Relaxed structures: Si0.03125Ge0.96875/GaAs0.75Sb0.25 on Ge(110)

Each layer is strained to the substrate's lattice, and an alloy is one quasirandom cell.

Bulk GaAs0.75Sb0.25, strained in its (110) plane (12 As, 16 Ga and 4 Sb atoms), relaxed in r2SCAN+rVV10:
32
Lattice="7.9903 0 0 0 11.3 0 0 0 8.2578" pbc="T T T"
Ga 0.015 0.015 1.051
As 1.981 4.196 1.078
As 6.01 4.201 1.095
Ga 0.005 5.612 1.142
Ga 3.99 5.586 1.125
As 1.981 9.898 1.078
As 6.01 9.896 1.077
Ga 3.983 11.238 1.135
Ga 5.996 2.712 3.017
As 0.015 1.369 3.082
As 3.977 1.376 3.077
Ga 1.99 2.789 3.091
As 0.015 7.078 3.078
As 3.977 7.073 3.077
Ga 1.983 8.488 3.079
Ga 6.004 8.462 3.095
Ga 0.09 5.691 5.049
Ga 7.989 0.034 5.143
As 1.979 4.195 5.113
Sb 6.005 4.197 5.125
Ga 3.899 5.667 5.065
As 1.984 9.904 5.111
As 6.007 9.9 5.111
Ga 3.998 11.268 5.053
As 0.02 1.376 7.243
Sb 3.987 1.373 7.24
Ga 1.915 2.906 7.228
Sb 0.015 7.069 7.239
Sb 3.978 7.067 7.24
Ga 5.991 8.646 7.221
Ga 1.998 8.673 7.235
Ga 6.088 2.843 7.33

A superlattice of the two layers (24 As, 32 Ga, 62 Ge, 8 Sb and 2 Si atoms), relaxed in r2SCAN:
128
Lattice="7.9903 0 0 0 11.3 0 0 0 32.4716" pbc="T T T"
Si 0.006 0.082 1.025
Ge 1.975 4.245 0.983
Ge 6.015 4.244 1.034
Ge 1.949 9.985 1.02
Ge 6.041 9.98 0.978
Ge 3.994 5.616 1.091
Ge 0.002 5.657 1.131
Ge 3.991 11.296 1.151
Ge 7.986 1.479 2.986
Ge 1.99 2.89 3.016
Ge 3.998 7.142 3.005
Ge 1.986 8.546 3.002
Ge 6.005 8.558 2.984
Ge 3.998 1.503 3.059
Ge 5.999 2.898 3.058
Ge 7.988 7.142 3.055
Ge 0 0.056 4.992
Ge 3.994 0.065 5.03
Ge 1.995 4.308 5.016
Ge 5.993 4.311 5.044
Ge 3.995 5.732 5.018
Ge 7.989 5.72 5.039
Ge 2 9.948 5.011
Ge 5.989 9.949 5.004
Ge 0 1.455 7.019
Ge 3.994 1.481 7.021
Ge 1.993 2.888 7.016
Ge 5.996 2.885 7.029
Ge 0 7.136 7.025
Ge 3.993 7.144 7.019
Ge 1.992 8.553 7.022
Ge 5.997 8.553 7.018
Si 0 0.071 8.993
Ge 3.993 0.067 9.01
Ge 1.996 4.304 9.016
Ge 5.992 4.304 9.02
Ge 3.994 5.718 9.005
Ge 7.989 5.718 9.013
Ge 1.967 9.982 9.014
Ge 6.021 9.982 9.014
Ge 0 1.451 10.963
Ge 3.993 1.478 11.001
Ge 1.991 2.882 11.013
Ge 5.998 2.879 11.007
Ge 0 7.133 11.003
Ge 3.993 7.144 10.992
Ge 1.991 8.554 11.01
Ge 5.998 8.553 11.014
Ge 0 0.077 12.995
Ge 3.993 0.077 12.999
Ge 1.994 4.309 13.012
Ge 5.994 4.31 12.993
Ge 3.995 5.725 12.985
Ge 7.988 5.724 12.994
Ge 1.997 9.961 13.017
Ge 5.992 9.964 13.022
Ge 3.999 1.435 15.022
Ge 7.986 1.436 15.031
Ge 1.999 2.843 14.984
Ge 5.991 2.851 14.957
Ge 3.998 7.067 15.026
Ge 7.986 7.071 15.024
Ge 1.997 8.47 14.967
Ge 5.991 8.484 14.984
Ga 3.99 11.251 16.943
As 1.999 4.19 17.045
As 5.991 4.183 17.012
Ga 0.001 5.617 16.97
Ga 3.993 5.626 16.986
As 2 9.832 17.004
As 5.99 9.827 17.044
Ga 0.004 11.249 16.97
Ga 5.994 2.635 18.912
As 0.018 1.286 19.017
As 3.974 1.29 18.974
Ga 1.993 2.72 19.021
As 0.019 7.009 18.982
As 3.975 7.003 19.02
Ga 1.992 8.428 19.019
Ga 5.999 8.388 19.054
As 1.973 4.121 21.041
Sb 6.007 4.12 21.027
Ga 0.089 5.622 20.956
Ga 3.897 5.586 20.991
As 1.982 9.844 21.043
As 6.01 9.839 21.047
Ga 3.998 11.202 20.968
Ga -0.001 11.276 21.087
Ga 5.992 8.574 23.143
As 0.022 1.308 23.184
Sb 3.99 1.305 23.158
Ga 1.917 2.835 23.152
Ga 6.092 2.774 23.243
Sb 0.015 6.996 23.153
Sb 3.979 6.994 23.163
Ga 1.999 8.601 23.156
As 6.009 9.824 25.25
Ga 0.014 11.242 25.244
As 1.982 4.128 25.25
As 6.011 4.131 25.265
Ga 0.006 5.542 25.318
Ga 3.991 5.515 25.305
As 1.983 9.826 25.254
Ga 3.985 11.169 25.313
Ga 5.997 2.65 27.192
Ga 1.988 8.409 27.246
As 0.015 1.305 27.271
As 3.98 1.307 27.258
Ga 1.992 2.721 27.254
As 0.016 7.002 27.259
As 3.981 6.991 27.263
Ga 6.004 8.387 27.256
Ga 0.09 5.608 29.231
Ga 3.997 11.187 29.23
As 1.978 4.115 29.272
Sb 6.007 4.113 29.315
Ga 3.9 5.586 29.256
As 1.986 9.824 29.268
As 6.006 9.822 29.258
Ga 0.001 11.245 29.317
As 0.024 1.316 31.426
Sb 3.984 1.351 31.398
Ga 1.905 2.894 31.42
Sb 0.021 7.059 31.392
Sb 3.974 7.07 31.392
Ga 1.993 8.695 31.445
Ga 5.997 8.653 31.408
Ga 6.099 2.808 31.556
